Relaxed structures from a DFT study of CH3C(CH2)NCCHN adsorbed on Co/Si-terminated CoSi(100)

They can include metastable forms and reference structures, such as a clean host or a free molecule. Learned potentials proposed many of the starting structures, and made any amorphous part.

A slab (C5Co48H6N2Si48), relaxed in rev-vdW-DF2 with the first 48 atoms held:
109
Lattice="12.4992 0 0 -3.1248 9.3744 0 0 0 25" pbc="T T F"
Co 0 2.219 6
Co 6.25 2.219 6
Co 3.125 5.344 6
Co 9.374 5.344 6
Co 0 8.469 6
Co 6.25 8.469 6
Si 0.983 0 6.055
Si 7.232 0 6.055
Si 4.107 3.125 6.055
Si 10.357 3.125 6.055
Si 0.983 6.25 6.055
Si 7.232 6.25 6.055
Si 4.687 0.58 6.874
Si 10.937 0.58 6.874
Co 2.468 1.562 6.929
Co 8.718 1.562 6.929
Si 1.562 3.704 6.874
Si 7.812 3.704 6.874
Co -0.657 4.687 6.929
Co 5.593 4.687 6.929
Si -1.562 6.829 6.874
Si 4.687 6.829 6.874
Co 2.468 7.812 6.929
Co 8.718 7.812 6.929
Co 4.687 2.468 8.21
Co 10.937 2.468 8.21
Co 1.562 5.593 8.21
Co 7.812 5.593 8.21
Co -1.562 8.718 8.21
Co 4.687 8.718 8.21
Si 0.58 1.562 8.264
Si 6.829 1.562 8.264
Si 3.704 4.687 8.264
Si 9.954 4.687 8.264
Si 0.58 7.812 8.264
Si 6.829 7.812 8.264
Co 5.344 0 9.139
Co 11.594 0 9.139
Si 3.125 0.983 9.084
Si 9.374 0.983 9.084
Co 2.219 3.125 9.139
Co 8.469 3.125 9.139
Si 0 4.107 9.084
Si 6.25 4.107 9.084
Co -0.906 6.25 9.139
Co 5.344 6.25 9.139
Si 3.125 7.232 9.084
Si 9.374 7.232 9.084
Co 0.017 2.214 10.427
Co 6.256 2.214 10.412
Co 3.147 5.344 10.432
Co 9.387 5.363 10.443
Co 0.008 8.457 10.42
Co 6.254 8.473 10.407
Si 7.229 0.001 10.476
Si 4.102 3.128 10.491
Si 10.361 3.136 10.475
Si 0.995 6.245 10.496
Si 7.235 6.247 10.487
Si -2.146 9.372 10.502
Si 4.685 0.539 11.296
Si 10.95 0.602 11.297
Co 2.479 1.53 11.313
Co 8.723 1.57 11.305
Si 1.577 3.691 11.304
Si 7.8 3.675 11.336
Co -0.62 4.66 11.299
Co 5.605 4.663 11.335
Si -1.526 6.819 11.292
Si 4.71 6.804 11.328
Co 2.494 7.77 11.326
Co 8.726 7.803 11.386
Co 4.692 2.436 12.59
Co 10.958 2.516 12.593
Co 1.64 5.609 12.624
Co 7.861 5.56 12.596
Co -1.541 8.71 12.618
Co 4.709 8.754 12.59
Si 6.804 7.915 12.67
Si 6.846 1.526 12.784
Si 10.009 4.658 12.81
Si 0.593 1.536 12.87
Si 3.755 4.725 12.912
Si 0.608 7.794 12.86
Co 2.211 3.074 13.399
Co -0.882 6.177 13.396
Co 2.207 9.307 13.412
Si 3.19 0.917 13.471
Si 9.442 0.997 13.468
Co 8.451 3.069 13.526
Si 6.059 3.939 13.536
Si 0.105 4.054 13.466
Co 5.562 6.201 13.506
Si 9.526 7.111 13.531
Si 3.275 7.199 13.504
Co 8.431 9.328 13.495
C 7.43 5.977 14.574
N 7.116 3.552 14.906
N 8.348 7.016 14.975
C 7.803 4.695 15.143
C 7.949 8.26 15.442
C 8.899 9.314 15.505
H 5.813 7.872 15.591
H -2.538 9.07 15.591
H 8.593 4.684 15.91
H 11.716 0.839 16.042
C 6.629 8.359 16.147
H 9.492 0.033 16.345
H 6.721 7.835 17.115

A slab (C5Co48H6N2Si48), relaxed in rev-vdW-DF2 with the first 48 atoms held:
109
Lattice="12.4992 0 0 -3.1248 9.3744 0 0 0 25" pbc="T T F"
Co 0 2.219 6
Co 6.25 2.219 6
Co 3.125 5.344 6
Co 9.374 5.344 6
Co 0 8.469 6
Co 6.25 8.469 6
Si 0.983 0 6.055
Si 7.232 0 6.055
Si 4.107 3.125 6.055
Si 10.357 3.125 6.055
Si 0.983 6.25 6.055
Si 7.232 6.25 6.055
Si 4.687 0.58 6.874
Si 10.937 0.58 6.874
Co 2.468 1.562 6.929
Co 8.718 1.562 6.929
Si 1.562 3.704 6.874
Si 7.812 3.704 6.874
Co -0.657 4.687 6.929
Co 5.593 4.687 6.929
Si -1.562 6.829 6.874
Si 4.687 6.829 6.874
Co 2.468 7.812 6.929
Co 8.718 7.812 6.929
Co 4.687 2.468 8.21
Co 10.937 2.468 8.21
Co 1.562 5.593 8.21
Co 7.812 5.593 8.21
Co -1.562 8.718 8.21
Co 4.687 8.718 8.21
Si 0.58 1.562 8.264
Si 6.829 1.562 8.264
Si 3.704 4.687 8.264
Si 9.954 4.687 8.264
Si 0.58 7.812 8.264
Si 6.829 7.812 8.264
Co 5.344 0 9.139
Co 11.594 0 9.139
Si 3.125 0.983 9.084
Si 9.374 0.983 9.084
Co 2.219 3.125 9.139
Co 8.469 3.125 9.139
Si 0 4.107 9.084
Si 6.25 4.107 9.084
Co -0.906 6.25 9.139
Co 5.344 6.25 9.139
Si 3.125 7.232 9.084
Si 9.374 7.232 9.084
Co 0.015 2.218 10.421
Co 6.25 2.237 10.449
Co 3.131 5.335 10.414
Co 9.385 5.336 10.417
Co 0.02 8.475 10.423
Co 6.267 8.467 10.42
Si 0.986 0.009 10.487
Si 7.236 0.009 10.48
Si 4.103 3.109 10.539
Si 10.364 3.123 10.49
Si 0.98 6.249 10.472
Si 7.228 6.245 10.499
Si 4.705 0.57 11.299
Si 10.952 0.566 11.298
Co 8.745 1.534 11.298
Si 1.565 3.695 11.318
Si 7.846 3.69 11.29
Co -0.642 4.663 11.309
Si -1.563 6.809 11.297
Si 4.715 6.839 11.298
Co 2.485 7.785 11.281
Co 8.727 7.784 11.305
Co 2.488 1.551 11.372
Co 5.6 4.659 11.409
Co 11 2.49 12.605
Co 1.578 5.639 12.59
Co 7.853 5.588 12.604
Co -1.531 8.71 12.574
Co 4.738 8.769 12.585
Co 4.762 2.42 12.744
Si 3.676 4.773 12.706
Si 0.61 1.57 12.823
Si 9.989 4.68 12.844
Si 0.605 7.777 12.838
Si 6.896 1.54 12.87
Si 6.859 7.798 12.879
Co 8.516 3.058 13.39
Co -0.925 6.199 13.421
Si 3.219 7.223 13.416
Co 2.235 9.292 13.392
Co 8.472 9.325 13.4
Si 3.202 0.767 13.493
Si 9.493 0.93 13.46
Co 2.221 3.154 13.52
Si 6.435 4.008 13.53
Si 0.087 4.093 13.487
Co 5.315 6.253 13.509
Si 9.453 7.196 13.461
C 4.402 3.053 14.58
N 2.471 1.637 14.856
N 5.321 3.994 14.998
C 3.237 2.655 15.317
C 5.002 5.316 15.448
H 7.082 5.953 15.472
C 6.038 6.269 15.478
H 2.828 5.199 15.71
H 5.84 7.209 15.995
C 3.732 5.561 16.219
H 3.003 3.083 16.298
H 3.623 6.639 16.403
H 3.8 5.06 17.201

A slab (C5Co48H6N2Si48), relaxed in rev-vdW-DF2 with the first 48 atoms held:
109
Lattice="12.4992 0 0 -3.1248 9.3744 0 0 0 25" pbc="T T F"
Co 0 2.219 6
Co 6.25 2.219 6
Co 3.125 5.344 6
Co 9.374 5.344 6
Co 0 8.469 6
Co 6.25 8.469 6
Si 0.983 0 6.055
Si 7.232 0 6.055
Si 4.107 3.125 6.055
Si 10.357 3.125 6.055
Si 0.983 6.25 6.055
Si 7.232 6.25 6.055
Si 4.687 0.58 6.874
Si 10.937 0.58 6.874
Co 2.468 1.562 6.929
Co 8.718 1.562 6.929
Si 1.562 3.704 6.874
Si 7.812 3.704 6.874
Co -0.657 4.687 6.929
Co 5.593 4.687 6.929
Si -1.562 6.829 6.874
Si 4.687 6.829 6.874
Co 2.468 7.812 6.929
Co 8.718 7.812 6.929
Co 4.687 2.468 8.21
Co 10.937 2.468 8.21
Co 1.562 5.593 8.21
Co 7.812 5.593 8.21
Co -1.562 8.718 8.21
Co 4.687 8.718 8.21
Si 0.58 1.562 8.264
Si 6.829 1.562 8.264
Si 3.704 4.687 8.264
Si 9.954 4.687 8.264
Si 0.58 7.812 8.264
Si 6.829 7.812 8.264
Co 5.344 0 9.139
Co 11.594 0 9.139
Si 3.125 0.983 9.084
Si 9.374 0.983 9.084
Co 2.219 3.125 9.139
Co 8.469 3.125 9.139
Si 0 4.107 9.084
Si 6.25 4.107 9.084
Co -0.906 6.25 9.139
Co 5.344 6.25 9.139
Si 3.125 7.232 9.084
Si 9.374 7.232 9.084
Co 0.011 2.212 10.419
Co 6.27 2.23 10.424
Co 3.153 5.338 10.425
Co 9.387 5.345 10.409
Co 0.003 8.457 10.421
Co 6.253 8.483 10.431
Si 7.233 0.015 10.501
Si 4.112 3.118 10.482
Si 10.364 3.119 10.481
Si 0.994 6.255 10.477
Si 7.22 6.257 10.492
Si -2.152 9.356 10.502
Si 4.691 0.542 11.296
Si 10.928 0.574 11.312
Co 2.476 1.515 11.306
Co 8.707 1.595 11.349
Si 1.585 3.676 11.29
Si 7.815 3.723 11.304
Co -0.602 4.664 11.297
Si -1.541 6.804 11.331
Si 4.694 6.827 11.322
Co 2.483 7.785 11.306
Co 8.711 7.776 11.331
Co 5.612 4.671 11.372
Co 4.692 2.426 12.577
Co 10.979 2.481 12.602
Co 1.633 5.607 12.581
Co 7.874 5.611 12.627
Co -1.55 8.689 12.621
Co 4.721 8.755 12.625
Si 10.051 4.67 12.679
Si 3.715 4.682 12.786
Si 6.821 7.863 12.822
Si 0.614 1.523 12.859
Si 6.908 1.531 12.931
Si 0.596 7.765 12.867
Co 2.23 3.052 13.384
Co 2.196 9.317 13.412
Co 8.428 9.345 13.423
Si 3.191 0.897 13.464
Si 9.428 1.042 13.526
Co 8.453 3.302 13.513
Si 6.212 3.819 13.465
Si 0.14 4.028 13.452
Co -0.845 6.085 13.508
Co 5.317 6.266 13.521
Si 3.192 7.223 13.489
Si 9.414 7.217 13.569
C 8.192 5.178 14.627
N 5.765 4.853 14.825
N 9.209 6.1 15.084
C 6.895 5.506 15.173
C 10.456 5.671 15.502
C -0.961 6.586 15.506
H 10.064 3.536 15.638
H -1.181 7.654 15.581
H -0.062 6.272 16.043
H 6.849 6.265 15.969
C 10.545 4.349 16.204
H -0.909 4.085 16.414
H 10.005 4.44 17.163

A slab (C5Co48H6N2Si48), relaxed in rev-vdW-DF2 with the first 48 atoms held:
109
Lattice="12.4992 0 0 -3.1248 9.3744 0 0 0 25" pbc="T T F"
Co 0 2.219 6
Co 6.25 2.219 6
Co 3.125 5.344 6
Co 9.374 5.344 6
Co 0 8.469 6
Co 6.25 8.469 6
Si 0.983 0 6.055
Si 7.232 0 6.055
Si 4.107 3.125 6.055
Si 10.357 3.125 6.055
Si 0.983 6.25 6.055
Si 7.232 6.25 6.055
Si 4.687 0.58 6.874
Si 10.937 0.58 6.874
Co 2.468 1.562 6.929
Co 8.718 1.562 6.929
Si 1.562 3.704 6.874
Si 7.812 3.704 6.874
Co -0.657 4.687 6.929
Co 5.593 4.687 6.929
Si -1.562 6.829 6.874
Si 4.687 6.829 6.874
Co 2.468 7.812 6.929
Co 8.718 7.812 6.929
Co 4.687 2.468 8.21
Co 10.937 2.468 8.21
Co 1.562 5.593 8.21
Co 7.812 5.593 8.21
Co -1.562 8.718 8.21
Co 4.687 8.718 8.21
Si 0.58 1.562 8.264
Si 6.829 1.562 8.264
Si 3.704 4.687 8.264
Si 9.954 4.687 8.264
Si 0.58 7.812 8.264
Si 6.829 7.812 8.264
Co 5.344 0 9.139
Co 11.594 0 9.139
Si 3.125 0.983 9.084
Si 9.374 0.983 9.084
Co 2.219 3.125 9.139
Co 8.469 3.125 9.139
Si 0 4.107 9.084
Si 6.25 4.107 9.084
Co -0.906 6.25 9.139
Co 5.344 6.25 9.139
Si 3.125 7.232 9.084
Si 9.374 7.232 9.084
Co 0.01 2.215 10.422
Co 6.262 2.237 10.448
Co 3.12 5.333 10.4
Co 9.388 5.337 10.421
Co 0.023 8.476 10.428
Co 6.265 8.458 10.43
Si 0.989 0.013 10.493
Si 7.236 0.013 10.485
Si 4.111 3.106 10.517
Si 10.363 3.124 10.493
Si 7.235 6.249 10.496
Si 0.973 6.255 10.472
Si 4.703 0.58 11.303
Si 10.948 0.566 11.3
Co 8.746 1.532 11.305
Si 1.547 3.688 11.315
Si 7.856 3.694 11.287
Co -0.643 4.667 11.314
Si -1.562 6.822 11.301
Si 4.705 6.841 11.286
Co 2.486 7.786 11.282
Co 8.736 7.787 11.305
Co 2.486 1.562 11.373
Co 5.593 4.688 11.398
Co 10.993 2.487 12.61
Si 3.649 4.761 12.622
Co 1.57 5.634 12.59
Co 7.846 5.596 12.61
Co -1.526 8.734 12.593
Co 4.724 8.729 12.593
Co 4.766 2.474 12.711
Si 0.606 1.578 12.828
Si 0.603 7.793 12.847
Si 6.898 1.527 12.882
Si 9.99 4.685 12.852
Si 6.849 7.775 12.854
Co 8.514 3.061 13.397
Co -0.927 6.211 13.423
Si 3.183 7.208 13.415
Co 2.238 9.304 13.395
Co 8.452 9.318 13.405
Si 3.222 0.804 13.512
Si 9.477 0.925 13.468
Co 2.222 3.195 13.549
Si 6.459 3.981 13.504
Si 0.068 4.099 13.496
Si 9.456 7.204 13.467
Co 5.332 6.171 13.578
C 4.228 3.307 14.423
N 5.162 4.337 14.808
N 2.53 1.679 14.899
C 3.248 2.751 15.312
C 4.952 5.536 15.504
H 7.076 6.047 15.52
C 6.054 6.428 15.516
H 2.796 5.392 15.782
H 5.908 7.389 16.013
H 3.048 3.176 16.302
C 3.697 5.761 16.294
H 3.581 6.835 16.495
H 3.78 5.246 17.266

A slab (C5Co48H6N2Si48), relaxed in rev-vdW-DF2 with the first 48 atoms held:
109
Lattice="12.4992 0 0 -3.1248 9.3744 0 0 0 25" pbc="T T F"
Co 0 2.219 6
Co 6.25 2.219 6
Co 3.125 5.344 6
Co 9.374 5.344 6
Co 0 8.469 6
Co 6.25 8.469 6
Si 0.983 0 6.055
Si 7.232 0 6.055
Si 4.107 3.125 6.055
Si 10.357 3.125 6.055
Si 0.983 6.25 6.055
Si 7.232 6.25 6.055
Si 4.687 0.58 6.874
Si 10.937 0.58 6.874
Co 2.468 1.562 6.929
Co 8.718 1.562 6.929
Si 1.562 3.704 6.874
Si 7.812 3.704 6.874
Co -0.657 4.687 6.929
Co 5.593 4.687 6.929
Si -1.562 6.829 6.874
Si 4.687 6.829 6.874
Co 2.468 7.812 6.929
Co 8.718 7.812 6.929
Co 4.687 2.468 8.21
Co 10.937 2.468 8.21
Co 1.562 5.593 8.21
Co 7.812 5.593 8.21
Co -1.562 8.718 8.21
Co 4.687 8.718 8.21
Si 0.58 1.562 8.264
Si 6.829 1.562 8.264
Si 3.704 4.687 8.264
Si 9.954 4.687 8.264
Si 0.58 7.812 8.264
Si 6.829 7.812 8.264
Co 5.344 0 9.139
Co 11.594 0 9.139
Si 3.125 0.983 9.084
Si 9.374 0.983 9.084
Co 2.219 3.125 9.139
Co 8.469 3.125 9.139
Si 0 4.107 9.084
Si 6.25 4.107 9.084
Co -0.906 6.25 9.139
Co 5.344 6.25 9.139
Si 3.125 7.232 9.084
Si 9.374 7.232 9.084
Co 0.023 2.22 10.42
Co 6.258 2.215 10.427
Co 3.146 5.342 10.412
Co 9.388 5.343 10.432
Co 0.012 8.478 10.43
Co 6.263 8.466 10.425
Si 0.989 0 10.495
Si 7.232 0.002 10.495
Si 4.105 3.111 10.509
Si 10.358 3.121 10.485
Si 7.234 6.247 10.497
Si 0.983 6.266 10.464
Si 4.684 0.566 11.318
Si 10.948 0.561 11.303
Co 8.736 1.536 11.313
Si 1.597 3.711 11.271
Si 7.814 3.692 11.303
Co 5.609 4.649 11.313
Co -0.663 4.683 11.334
Si -1.546 6.812 11.343
Si 4.699 6.816 11.299
Co 2.484 7.793 11.294
Co 8.737 7.785 11.319
Co 2.478 1.548 11.354
Co 1.584 5.639 12.534
Co 4.703 2.448 12.637
Co 10.977 2.473 12.595
Co 7.859 5.612 12.618
Co -1.524 8.717 12.607
Co 4.744 8.734 12.606
Si 0.635 1.495 12.846
Si 3.728 4.667 12.845
Si 9.971 4.692 12.816
Si 0.584 7.831 12.835
Si 6.852 1.546 12.85
Si 6.863 7.792 12.855
Si 0.093 3.917 13.344
Co 2.21 3.093 13.441
Co 8.462 3.073 13.403
Co 5.337 6.19 13.398
Si 3.226 7.171 13.442
Co 2.247 9.296 13.393
Co 8.459 9.322 13.421
Si 9.467 0.945 13.475
Si 6.329 4.055 13.476
Si 9.457 7.216 13.511
Co -0.902 6.242 13.616
Si 3.221 0.935 13.703
N -0.053 4.906 14.804
C 1.911 3.586 15.263
C 0.927 4.598 15.638
H 1.738 0.687 15.686
C 2.834 0.774 15.663
H 0.168 9.227 16.047
N 2.756 3.142 16.188
C 3.338 1.988 16.328
H 5.419 1.567 16.376
H 1.056 5.147 16.581
C 4.631 1.91 17.074
H 4.916 2.887 17.48
H 4.584 1.167 17.885
